Relaxed structures from a DFT study of COH adsorbed on Ir(111)

They can include metastable forms and reference structures, such as a clean host or a free molecule. Learned potentials proposed many of the starting structures, and made any amorphous part.

A slab (CHIr96O), relaxed in rev-vdW-DF2 with the first 64 atoms held:
99
Lattice="10.9144 0 0 -5.4572 9.4522 0 0 0 27.5" pbc="T T F"
Ir 1.364 0.788 6
Ir 4.093 0.788 6
Ir 6.822 0.788 6
Ir 9.55 0.788 6
Ir 0 3.151 6
Ir 2.729 3.151 6
Ir 5.457 3.151 6
Ir 8.186 3.151 6
Ir -1.364 5.514 6
Ir 1.364 5.514 6
Ir 4.093 5.514 6
Ir 6.822 5.514 6
Ir -2.729 7.877 6
Ir 0 7.877 6
Ir 2.729 7.877 6
Ir 5.457 7.877 6
Ir 0 0 8.228
Ir 2.729 0 8.228
Ir 5.457 0 8.228
Ir 8.186 0 8.228
Ir -1.364 2.363 8.228
Ir 1.364 2.363 8.228
Ir 4.093 2.363 8.228
Ir 6.822 2.363 8.228
Ir -2.729 4.726 8.228
Ir 0 4.726 8.228
Ir 2.729 4.726 8.228
Ir 5.457 4.726 8.228
Ir -4.093 7.089 8.228
Ir -1.364 7.089 8.228
Ir 1.364 7.089 8.228
Ir 4.093 7.089 8.228
Ir 0 1.575 10.456
Ir 2.729 1.575 10.456
Ir 5.457 1.575 10.456
Ir 8.186 1.575 10.456
Ir -1.364 3.938 10.456
Ir 1.364 3.938 10.456
Ir 4.093 3.938 10.456
Ir 6.822 3.938 10.456
Ir -2.729 6.301 10.456
Ir 0 6.301 10.456
Ir 2.729 6.301 10.456
Ir 5.457 6.301 10.456
Ir -4.093 8.665 10.456
Ir -1.364 8.665 10.456
Ir 1.364 8.665 10.456
Ir 4.093 8.665 10.456
Ir 1.364 0.788 12.684
Ir 4.093 0.788 12.684
Ir 6.822 0.788 12.684
Ir 9.55 0.788 12.684
Ir 0 3.151 12.684
Ir 2.729 3.151 12.684
Ir 5.457 3.151 12.684
Ir 8.186 3.151 12.684
Ir -1.364 5.514 12.684
Ir 1.364 5.514 12.684
Ir 4.093 5.514 12.684
Ir 6.822 5.514 12.684
Ir -2.729 7.877 12.684
Ir 0 7.877 12.684
Ir 2.729 7.877 12.684
Ir 5.457 7.877 12.684
Ir -1.361 2.363 14.897
Ir 1.37 2.363 14.907
Ir 4.098 2.356 14.897
Ir 6.822 2.362 14.902
Ir -2.711 4.73 14.907
Ir -0.001 4.729 14.897
Ir 2.733 4.723 14.897
Ir 5.466 4.725 14.897
Ir -4.08 7.092 14.901
Ir -1.362 7.088 14.89
Ir 1.358 7.086 14.901
Ir 4.096 7.084 14.906
Ir -2.726 9.44 14.899
Ir 0.003 9.434 14.91
Ir 2.728 9.449 14.897
Ir -5.453 9.45 14.899
Ir 0.01 1.569 17.083
Ir 2.749 1.568 17.083
Ir 5.466 1.569 17.084
Ir 8.196 1.569 17.082
Ir -1.348 3.889 17.081
Ir 1.38 3.932 17.087
Ir 4.108 3.93 17.08
Ir 6.832 3.934 17.085
Ir 2.743 6.29 17.086
Ir 5.474 6.287 17.083
Ir -4.123 8.681 17.079
Ir 1.415 8.674 17.08
Ir 4.103 8.658 17.083
Ir -2.759 6.274 17.161
Ir 0.064 6.263 17.166
Ir -1.357 8.706 17.171
C -1.327 7.102 18.385
O -1.345 7.12 19.722
H -1.183 6.218 20.07

A slab (CHIr96O), relaxed in rev-vdW-DF2 with the first 64 atoms held:
99
Lattice="10.9144 0 0 -5.4572 9.4522 0 0 0 27.5" pbc="T T F"
Ir 1.364 0.788 6
Ir 4.093 0.788 6
Ir 6.822 0.788 6
Ir 9.55 0.788 6
Ir 0 3.151 6
Ir 2.729 3.151 6
Ir 5.457 3.151 6
Ir 8.186 3.151 6
Ir -1.364 5.514 6
Ir 1.364 5.514 6
Ir 4.093 5.514 6
Ir 6.822 5.514 6
Ir -2.729 7.877 6
Ir 0 7.877 6
Ir 2.729 7.877 6
Ir 5.457 7.877 6
Ir 0 0 8.228
Ir 2.729 0 8.228
Ir 5.457 0 8.228
Ir 8.186 0 8.228
Ir -1.364 2.363 8.228
Ir 1.364 2.363 8.228
Ir 4.093 2.363 8.228
Ir 6.822 2.363 8.228
Ir -2.729 4.726 8.228
Ir 0 4.726 8.228
Ir 2.729 4.726 8.228
Ir 5.457 4.726 8.228
Ir -4.093 7.089 8.228
Ir -1.364 7.089 8.228
Ir 1.364 7.089 8.228
Ir 4.093 7.089 8.228
Ir 0 1.575 10.456
Ir 2.729 1.575 10.456
Ir 5.457 1.575 10.456
Ir 8.186 1.575 10.456
Ir -1.364 3.938 10.456
Ir 1.364 3.938 10.456
Ir 4.093 3.938 10.456
Ir 6.822 3.938 10.456
Ir -2.729 6.301 10.456
Ir 0 6.301 10.456
Ir 2.729 6.301 10.456
Ir 5.457 6.301 10.456
Ir -4.093 8.665 10.456
Ir -1.364 8.665 10.456
Ir 1.364 8.665 10.456
Ir 4.093 8.665 10.456
Ir 1.364 0.788 12.684
Ir 4.093 0.788 12.684
Ir 6.822 0.788 12.684
Ir 9.55 0.788 12.684
Ir 0 3.151 12.684
Ir 2.729 3.151 12.684
Ir 5.457 3.151 12.684
Ir 8.186 3.151 12.684
Ir -1.364 5.514 12.684
Ir 1.364 5.514 12.684
Ir 4.093 5.514 12.684
Ir 6.822 5.514 12.684
Ir -2.729 7.877 12.684
Ir 0 7.877 12.684
Ir 2.729 7.877 12.684
Ir 5.457 7.877 12.684
Ir 8.181 0.002 14.881
Ir 1.368 2.352 14.905
Ir 4.096 2.359 14.905
Ir 6.823 2.36 14.904
Ir 9.553 2.352 14.903
Ir 0.003 4.723 14.893
Ir 2.739 4.727 14.903
Ir 5.461 4.722 14.883
Ir 8.184 4.725 14.903
Ir -4.094 7.091 14.911
Ir -1.364 7.09 14.902
Ir 1.374 7.09 14.902
Ir 4.106 7.092 14.911
Ir 5.462 9.439 14.908
Ir -2.723 9.45 14.885
Ir 0.002 9.451 14.905
Ir 0.005 1.61 17.086
Ir 2.734 1.554 17.078
Ir 5.465 1.57 17.085
Ir 8.199 1.557 17.078
Ir -1.353 3.927 17.079
Ir 1.383 3.926 17.082
Ir 4.113 3.939 17.08
Ir 6.825 3.939 17.078
Ir -2.677 6.268 17.091
Ir 0.013 6.294 17.079
Ir 2.7 6.275 17.088
Ir -1.365 8.66 17.079
Ir 1.385 8.659 17.079
Ir 5.47 6.271 17.182
Ir -4.053 8.654 17.195
Ir 4.074 8.662 17.193
C 5.475 7.924 18.452
O 5.506 7.91 19.787
H 4.614 7.71 20.14

A slab (CHIr96O), relaxed in rev-vdW-DF2 with the first 64 atoms held:
99
Lattice="10.9144 0 0 -5.4572 9.4522 0 0 0 27.5" pbc="T T F"
Ir 1.364 0.788 6
Ir 4.093 0.788 6
Ir 6.822 0.788 6
Ir 9.55 0.788 6
Ir 0 3.151 6
Ir 2.729 3.151 6
Ir 5.457 3.151 6
Ir 8.186 3.151 6
Ir -1.364 5.514 6
Ir 1.364 5.514 6
Ir 4.093 5.514 6
Ir 6.822 5.514 6
Ir -2.729 7.877 6
Ir 0 7.877 6
Ir 2.729 7.877 6
Ir 5.457 7.877 6
Ir 0 0 8.228
Ir 2.729 0 8.228
Ir 5.457 0 8.228
Ir 8.186 0 8.228
Ir -1.364 2.363 8.228
Ir 1.364 2.363 8.228
Ir 4.093 2.363 8.228
Ir 6.822 2.363 8.228
Ir -2.729 4.726 8.228
Ir 0 4.726 8.228
Ir 2.729 4.726 8.228
Ir 5.457 4.726 8.228
Ir -4.093 7.089 8.228
Ir -1.364 7.089 8.228
Ir 1.364 7.089 8.228
Ir 4.093 7.089 8.228
Ir 0 1.575 10.456
Ir 2.729 1.575 10.456
Ir 5.457 1.575 10.456
Ir 8.186 1.575 10.456
Ir -1.364 3.938 10.456
Ir 1.364 3.938 10.456
Ir 4.093 3.938 10.456
Ir 6.822 3.938 10.456
Ir -2.729 6.301 10.456
Ir 0 6.301 10.456
Ir 2.729 6.301 10.456
Ir 5.457 6.301 10.456
Ir -4.093 8.665 10.456
Ir -1.364 8.665 10.456
Ir 1.364 8.665 10.456
Ir 4.093 8.665 10.456
Ir 1.364 0.788 12.684
Ir 4.093 0.788 12.684
Ir 6.822 0.788 12.684
Ir 9.55 0.788 12.684
Ir 0 3.151 12.684
Ir 2.729 3.151 12.684
Ir 5.457 3.151 12.684
Ir 8.186 3.151 12.684
Ir -1.364 5.514 12.684
Ir 1.364 5.514 12.684
Ir 4.093 5.514 12.684
Ir 6.822 5.514 12.684
Ir -2.729 7.877 12.684
Ir 0 7.877 12.684
Ir 2.729 7.877 12.684
Ir 5.457 7.877 12.684
Ir -1.36 2.361 14.893
Ir 1.376 2.365 14.905
Ir 4.098 2.359 14.883
Ir 6.821 2.362 14.902
Ir -2.728 4.728 14.902
Ir 0.011 4.727 14.903
Ir 2.742 4.73 14.909
Ir 5.456 4.727 14.912
Ir -4.087 7.087 14.883
Ir -1.361 7.088 14.905
Ir 1.361 7.091 14.883
Ir 4.096 7.076 14.909
Ir -2.724 9.449 14.905
Ir 0.003 9.45 14.905
Ir 2.733 9.443 14.903
Ir 5.462 9.441 14.905
Ir 0.021 1.563 17.082
Ir 2.75 1.578 17.079
Ir 5.462 1.575 17.08
Ir 8.199 1.565 17.079
Ir -1.349 3.932 17.079
Ir 1.339 3.913 17.086
Ir 6.878 3.906 17.092
Ir -2.726 6.298 17.08
Ir 0.024 6.296 17.078
Ir -4.085 8.645 17.079
Ir 1.381 8.646 17.078
Ir -1.354 8.659 17.085
Ir 4.103 8.7 17.086
Ir 4.122 3.907 17.185
Ir 2.716 6.309 17.2
Ir 5.498 6.292 17.185
C 4.065 5.53 18.452
O 4.047 5.541 19.787
H 4.842 5.087 20.136
